Relaxed surfaces of Sr6Mg23In (Fm-3m)

Miller indices refer to the conventional cell with roughly a = 15.0 Å. A slab's termination, or an adsorbate's site, needn't be the most stable one. Unless it was free, the lattice is the bulk crystal's, which may come from another functional.

A (100) slab (2 In, 46 Mg and 12 Sr atoms, net moment 1.9 μB), relaxed in r2SCAN with the first 25 atoms held:
60
Lattice="10.6232 0 0 0 10.6232 0 0 0 28.5676" pbc="T T F"
Mg 5.312 2.687 11.5
Mg 2.687 5.312 11.5
Mg 7.936 5.312 11.5
Mg 5.312 7.936 11.5
In 0 0 13.356
Mg 5.312 0 13.356
Sr 2.306 2.306 13.356
Sr 8.317 2.306 13.356
Mg 0 5.312 13.356
Mg 5.312 5.312 13.356
Sr 2.306 8.317 13.356
Sr 8.317 8.317 13.356
Mg 5.312 2.687 15.212
Mg 2.687 5.312 15.212
Mg 7.936 5.312 15.212
Mg 5.312 7.936 15.212
Mg 3.703 0 15.975
Mg 6.92 0 15.975
Mg 0 3.703 15.975
Mg 0 6.92 15.975
Sr 0 0 16.617
Mg 2.656 2.656 17.112
Mg 7.967 2.656 17.112
Mg 2.656 7.967 17.112
Mg 7.967 7.967 17.112
Mg 2.464 0 7.918
Mg 8.159 0 7.918
Mg 0 2.464 7.918
Mg 0 8.159 7.918
Mg 5.312 1.528 8.507
Mg 1.528 5.312 8.507
Mg 9.096 5.312 8.507
Mg 5.312 9.096 8.507
Sr 5.312 5.312 8.974
Mg 2.692 2.692 9.585
Mg 7.932 2.692 9.585
Mg 2.692 7.932 9.585
Mg 7.932 7.932 9.585
Sr 0 0 10.242
Mg 3.677 0 10.793
Mg 6.946 0 10.793
Mg 0 3.677 10.793
Mg 0 6.946 10.793
Sr 5.312 5.312 17.879
Mg 5.312 1.628 18.233
Mg 1.628 5.312 18.233
Mg 8.995 5.312 18.233
Mg 5.312 8.995 18.233
Mg 2.668 0 18.93
Mg 7.955 0 18.93
Mg 0 2.668 18.93
Mg 0 7.955 18.93
Mg 0 0 20.452
Mg 5.312 0 20.775
Mg 0 5.312 20.775
Sr 2.943 2.943 20.926
Sr 7.68 2.943 20.926
Sr 2.943 7.68 20.926
Sr 7.68 7.68 20.926
In 5.312 5.312 21.384

A (100) slab (2 In, 46 Mg and 12 Sr atoms, net moment 0.2 μB), relaxed in r2SCAN with the first 26 atoms held:
60
Lattice="10.6232 0 0 0 10.6232 0 0 0 30.4235" pbc="T T F"
In 0 0 13.356
Mg 5.312 0 13.356
Sr 2.306 2.306 13.356
Sr 8.317 2.306 13.356
Mg 0 5.312 13.356
Mg 5.312 5.312 13.356
Sr 2.306 8.317 13.356
Sr 8.317 8.317 13.356
Mg 5.312 2.687 15.212
Mg 2.687 5.312 15.212
Mg 7.936 5.312 15.212
Mg 5.312 7.936 15.212
Mg 3.703 0 15.975
Mg 6.92 0 15.975
Mg 0 3.703 15.975
Mg 0 6.92 15.975
Sr 0 0 16.617
Mg 2.656 2.656 17.112
Mg 7.967 2.656 17.112
Mg 2.656 7.967 17.112
Mg 7.967 7.967 17.112
Sr 5.312 5.312 17.606
Mg 5.312 1.608 18.249
Mg 1.608 5.312 18.249
Mg 9.015 5.312 18.249
Mg 5.312 9.015 18.249
Mg 10.422 7.963 7.92
Mg 7.963 10.422 7.92
Mg 5.351 1.544 8.525
Mg 1.544 5.351 8.525
Mg 9.071 5.272 8.585
Mg 5.272 9.071 8.585
Sr 5.312 5.312 8.9
Mg 7.945 2.661 9.583
Mg 2.661 7.945 9.583
Mg 2.813 2.813 9.688
Mg 7.881 7.881 9.664
Sr 0.138 0.138 10.022
Mg 3.707 0.039 10.758
Mg 6.996 0.004 10.833
Mg 0.039 3.707 10.758
Mg 0.004 6.996 10.833
Mg 5.352 2.746 11.511
Mg 7.869 5.291 11.493
Mg 2.746 5.352 11.511
Mg 5.291 7.869 11.493
Mg 10.601 2.779 18.944
Mg 2.779 10.601 18.944
Mg 10.542 7.938 19.072
Mg 7.938 10.542 19.072
In 6.99 6.99 20.001
Mg 0.127 0.127 20.295
Sr 3.162 3.162 20.719
Sr 7.499 3.28 20.798
Sr 3.28 7.499 20.798
Mg 5.333 0.025 20.973
Mg 0.025 5.333 20.973
Mg 2.408 0.114 22.208
Mg 0.114 2.408 22.208
Sr 8.774 8.774 22.181

A (110) slab (2 In, 46 Mg and 12 Sr atoms, net moment 1.9 μB), relaxed in r2SCAN with the first 28 atoms held:
60
Lattice="10.6232 0 0 0 15.0235 0 0 0 24.4151" pbc="T T F"
Sr 2.306 7.512 10.006
Sr 8.317 7.512 10.006
Mg 0 1.856 10.325
Mg 0 13.168 10.325
Mg 2.656 3.756 10.356
Mg 7.967 3.756 10.356
Mg 5.312 5.656 10.387
Mg 5.312 9.368 10.387
Mg 2.656 11.268 10.356
Mg 7.967 11.268 10.356
Sr 3.006 0 10.706
Sr 7.618 0 10.706
Mg 0 4.893 11.403
Mg 0 10.131 11.403
Mg 0 0 13.012
In 5.312 0 13.012
Mg 1.608 2.619 13.012
Mg 9.015 2.619 13.012
Sr 5.312 3.261 13.012
Mg 2.687 5.656 13.012
Mg 7.936 5.656 13.012
Mg 0 7.512 13.012
Mg 5.312 7.512 13.012
Mg 2.687 9.368 13.012
Mg 7.936 9.368 13.012
Sr 5.312 11.762 13.012
Mg 1.608 12.405 13.012
Mg 9.015 12.405 13.012
In 0 7.512 7.467
Sr 0 4.169 7.675
Mg 3.706 4.825 7.671
Mg 6.917 4.825 7.671
Mg 3.706 10.199 7.671
Mg 6.917 10.199 7.671
Sr 0 10.855 7.675
Mg 2.654 1.758 7.804
Mg 7.969 1.758 7.804
Mg 5.312 7.512 7.787
Mg 2.654 13.265 7.804
Mg 7.969 13.265 7.804
Mg 0 0 7.886
Mg 5.312 0 7.865
Mg 5.312 2.623 9.31
Mg 5.312 12.4 9.31
Mg 0 4.916 14.62
Mg 0 10.107 14.62
Sr 3.02 0 15.42
Sr 7.603 0 15.42
Mg 5.312 5.743 15.512
Mg 5.312 9.28 15.512
Mg 0 1.95 15.596
Mg 2.665 3.816 15.646
Mg 7.958 3.816 15.646
Mg 2.665 11.208 15.646
Mg 7.958 11.208 15.646
Mg 0 13.074 15.596
Sr 2.277 7.512 16.021
Sr 8.347 7.512 16.021
Mg 5.312 2.675 16.527
Mg 5.312 12.349 16.527

A (111) slab (2 In, 46 Mg and 12 Sr atoms, net moment 0.8 μB), relaxed in r2SCAN with the first 24 atoms held:
60
Lattice="10.6232 0 0 -5.3116 9.2 0 0 0 31.3652" pbc="T T F"
Mg 0 0 11.986
Mg 0 3.067 13.108
In 5.312 3.067 13.108
Mg -2.656 7.667 13.108
Mg 2.656 7.667 13.108
Mg 0 6.133 14.231
Mg 1.608 0.928 14.62
Mg 9.015 0.928 14.62
Mg 5.312 7.343 14.62
Sr 5.312 0.404 14.991
Sr 3.006 4.398 14.991
Sr 7.618 4.398 14.991
Mg 0 3.103 16.374
Mg -2.625 7.649 16.374
Mg 2.625 7.649 16.374
Mg 0 0 17.246
Mg 2.656 1.533 17.445
Mg 7.967 1.533 17.445
Mg 0 6.133 17.445
Mg 5.312 6.133 17.445
Mg 5.312 3.067 17.644
Mg -2.625 4.618 18.517
Mg 2.625 4.618 18.517
Mg 0 9.164 18.517
Mg 2.531 1.461 7.993
Mg 8.092 1.461 7.993
Mg 5.312 6.277 7.993
Mg 5.312 3.067 8.553
Mg 5.312 0.035 8.767
Mg 2.686 4.582 8.767
Mg 7.937 4.582 8.767
Mg 0 0 9.016
Mg 0 6.133 8.97
Mg 0 3.044 9.633
Mg -2.676 7.678 9.633
Mg 2.676 7.678 9.633
Sr 2.988 1.725 11.24
Sr 7.636 1.725 11.24
Sr 5.312 5.75 11.24
Mg -1.594 5.213 11.562
Mg 1.594 5.213 11.562
Mg 0 7.974 11.562
Sr 0 2.526 20.022
Sr -3.124 7.937 20.022
Sr 3.124 7.937 20.022
Mg 3.692 2.132 20.228
Mg 6.931 2.132 20.228
Mg 5.312 4.936 20.228
Mg 0 6.133 20.537
Mg -2.647 4.605 21.743
Mg 2.647 4.605 21.743
Mg 0 9.19 21.743
In 0 0 22.388
Mg 5.312 3.067 22.62
Mg 0 4.302 23.253
Mg -1.586 7.049 23.253
Mg 1.586 7.049 23.253
Sr 2.52 1.455 23.775
Sr 8.103 1.455 23.775
Sr 5.312 6.29 23.775

A (210) slab (4 In, 92 Mg and 24 Sr atoms, net moment 0.7 μB), relaxed in r2SCAN with the first 42 atoms held:
120
Lattice="15.0235 0 0 -7.5118 16.7968 0 0 0 28.4499" pbc="T T F"
Mg 0 5.039 11.909
Mg 7.512 5.039 11.909
Mg -3.756 13.437 11.909
Mg 3.756 13.437 11.909
Sr 0 13.88 12.13
Mg 4.893 3.513 12.418
Mg 10.131 3.513 12.418
Mg -1.856 10.908 12.719
Mg 1.856 10.908 12.719
Mg 1.856 2.49 12.759
Mg 13.168 2.49 12.759
Sr 7.512 8.62 13.146
Mg 2.619 5.548 13.435
Mg 12.405 5.548 13.435
Mg 0 0 13.589
Sr 4.251 0 13.589
In 7.512 0 13.589
Sr 10.773 0 13.589
Mg -3.756 8.398 13.589
Mg 3.756 8.398 13.589
Mg -4.893 11.249 13.743
Mg 4.893 11.249 13.743
Sr 0 8.177 14.031
Mg -5.656 14.307 14.419
Mg 5.656 14.307 14.419
Mg 5.656 5.889 14.458
Mg 9.368 5.889 14.458
Mg -2.619 13.283 14.76
Mg 2.619 13.283 14.76
Sr 7.512 2.917 15.047
Mg 3.756 3.359 15.268
Mg 11.268 3.359 15.268
Mg 0 11.758 15.268
Mg 7.512 11.758 15.268
Sr 0 3.802 15.49
Mg -2.619 10.232 15.777
Mg 2.619 10.232 15.777
Mg 1.856 0.83 16.079
Mg 13.168 0.83 16.079
Mg 5.656 9.209 16.118
Mg 9.368 9.209 16.118
Sr 0 15.338 16.506
Mg 5.764 0.972 8.004
Mg 9.26 0.972 8.004
Mg -4.833 16.454 8.149
Mg 4.833 16.454 8.149
Mg -1.681 9.336 8.196
Mg 1.681 9.336 8.196
Sr 0 6.227 8.372
Mg 3.725 6.867 8.61
Mg 11.298 6.867 8.61
Mg 7.512 14.955 8.643
Mg 0 15.139 8.743
In 7.512 11.576 8.782
Sr 7.512 7.465 8.855
Mg -4.93 13.4 9.007
Mg 4.93 13.4 9.007
Mg 5.643 4.178 9.35
Mg 9.38 4.178 9.35
Mg -1.822 12.422 9.443
Mg 1.822 12.422 9.443
Sr 0 1.883 9.679
Mg -2.664 15.53 10.058
Mg 2.664 15.53 10.058
Mg 3.706 1.684 10.202
Mg 11.317 1.684 10.202
Sr 4.519 10.092 10.254
Sr 10.504 10.092 10.254
Mg 2.625 4.567 10.375
Mg 12.399 4.567 10.375
Mg 0 10.082 10.55
Sr 7.512 1.497 10.791
Mg -1.878 7.615 11.091
Mg 1.878 7.615 11.091
Mg -5.7 15.945 11.139
Mg 5.7 15.945 11.139
Mg 4.91 6.55 11.39
Mg 10.113 6.55 11.39
Sr 7.512 12.916 11.768
Sr 3.105 6.734 16.791
Mg 7.512 6.708 16.843
Sr 11.919 6.734 16.791
Mg -4.896 12.225 16.8
Mg 4.896 12.225 16.8
Mg -3.813 15.153 16.958
Mg 3.813 15.153 16.958
Mg 4.864 1.214 17.11
Mg 10.159 1.214 17.11
Sr 7.512 14.757 17.355
Mg 5.611 4.306 17.738
Mg 9.412 4.306 17.738
Mg -2.009 12.616 17.779
Mg 2.009 12.616 17.779
Mg 2.503 3.3 18.139
Mg 12.52 3.3 18.139
In 0 6.22 18.17
Sr 0 9.737 18.329
Mg 0 1.475 18.426
Mg 7.512 1.768 18.652
Mg -3.738 9.98 18.698
Mg 3.738 9.98 18.698
Sr 7.512 10.532 18.863
Mg 5.593 7.452 19.202
Mg 9.431 7.452 19.202
Mg 2.594 0.262 19.274
Mg 12.43 0.262 19.274
Mg -1.875 16.075 19.448
Mg 1.875 16.075 19.448
Mg 0 13.629 19.786
Mg -2.185 7.413 20.001
Mg 2.185 7.413 20.001
Mg 4.821 2.252 20.101
Mg 10.203 2.252 20.101
Sr -4.531 13.62 20.188
Sr 4.531 13.62 20.188
Mg 3.885 5.036 20.312
Mg 11.139 5.036 20.312
In 7.512 15.887 20.398
Sr 0 4.123 20.72
Sr 7.512 4.796 20.736

A (331) slab (3 In, 69 Mg and 18 Sr atoms, net moment 0.7 μB), relaxed in r2SCAN with the first 35 atoms held:
90
Lattice="10.6232 0 0 5.3116 23.1528 0 0 0 25.7399" pbc="T T F"
Mg 2.625 0.631 11.051
Mg 7.999 0.631 11.051
Sr 8.317 10.278 11.147
Sr 12.929 10.278 11.147
Mg 5.312 12.171 11.092
Mg 5.312 5.355 11.59
Sr 5.312 21.453 11.601
Mg 9.015 20.827 11.748
Mg 12.231 20.827 11.748
Mg 5.312 8.559 11.943
Mg 10.623 13.147 11.906
Mg 2.656 6.702 12.349
Mg 7.967 6.702 12.349
In 5.312 18.279 12.349
Mg 10.623 18.279 12.349
Mg 5.312 0.257 12.791
Mg 10.623 4.846 12.754
Mg 9.015 15.73 12.95
Mg 12.231 15.73 12.95
Mg 10.623 8.049 13.108
Sr 5.312 15.104 13.097
Mg 10.623 1.233 13.606
Sr 3.006 3.127 13.551
Sr 7.618 3.127 13.551
Mg 7.936 12.774 13.646
Mg 13.31 12.774 13.646
Mg 5.312 10.967 14.072
Mg 10.623 10.967 14.072
Mg 7.967 22.544 14.072
Mg 13.279 22.544 14.072
Mg 2.687 9.161 14.498
Mg 7.936 9.161 14.498
Mg 10.623 20.701 14.538
Sr 7.618 18.808 14.593
Sr 13.629 18.808 14.593
Sr 7.672 1.852 7.842
In 8.348 9.534 8.025
Mg 6.867 12.196 8.299
Sr 10.551 12.447 8.331
Mg 3.74 12.271 8.361
Mg 5.311 20.056 8.364
Mg 5.383 4.664 8.566
Mg 0.082 0.095 8.781
Mg 13.291 21.411 8.894
Mg 5.328 9.707 8.959
Mg 7.971 21.308 8.961
Mg 5.329 14.752 9.293
Mg 6.946 7.192 9.397
Mg 10.622 19.569 9.388
Mg 3.735 7.13 9.504
Sr 10.57 6.844 9.571
Mg 10.654 22.683 9.674
Sr 7.596 17.682 9.988
Sr 13.653 17.708 9.993
Mg 2.643 4.204 10.225
Mg 7.999 4.308 10.296
Mg 10.622 15.833 10.264
Mg 5.324 2.439 10.619
Mg 7.995 13.972 10.585
Mg 13.225 13.976 10.566
Mg 10.564 2.521 10.7
Sr 5.345 6.601 14.997
Mg 9.068 6.205 15.083
Mg 10.615 13.876 15.062
Mg 1.602 6.187 15.154
Mg 5.316 21.759 15.436
Mg 10.624 17.005 15.58
Mg 10.616 3.621 15.799
Mg 7.935 15.176 15.842
Mg 13.306 15.175 15.834
Mg 5.313 13.292 16.097
Mg 10.579 8.77 16.282
Sr 5.372 0.664 16.453
Mg 1.667 1.102 16.468
Mg 8.994 1.167 16.485
Mg 5.312 16.497 16.635
Mg 5.296 9.663 16.827
In 7.605 4.29 16.857
Sr 8.32 11.583 17.01
Sr 12.89 11.621 16.993
Mg 8.015 21.248 17.005
Mg 13.265 21.265 16.989
Mg 10.644 19.621 17.292
Mg 7.753 7.684 17.392
Mg 2.727 7.9 17.399
Mg 5.316 19.44 17.353
Sr 3.294 4.268 17.681
Mg 8.114 17.844 17.685
Mg 13.147 17.828 17.682
Mg 10.523 6.059 17.756
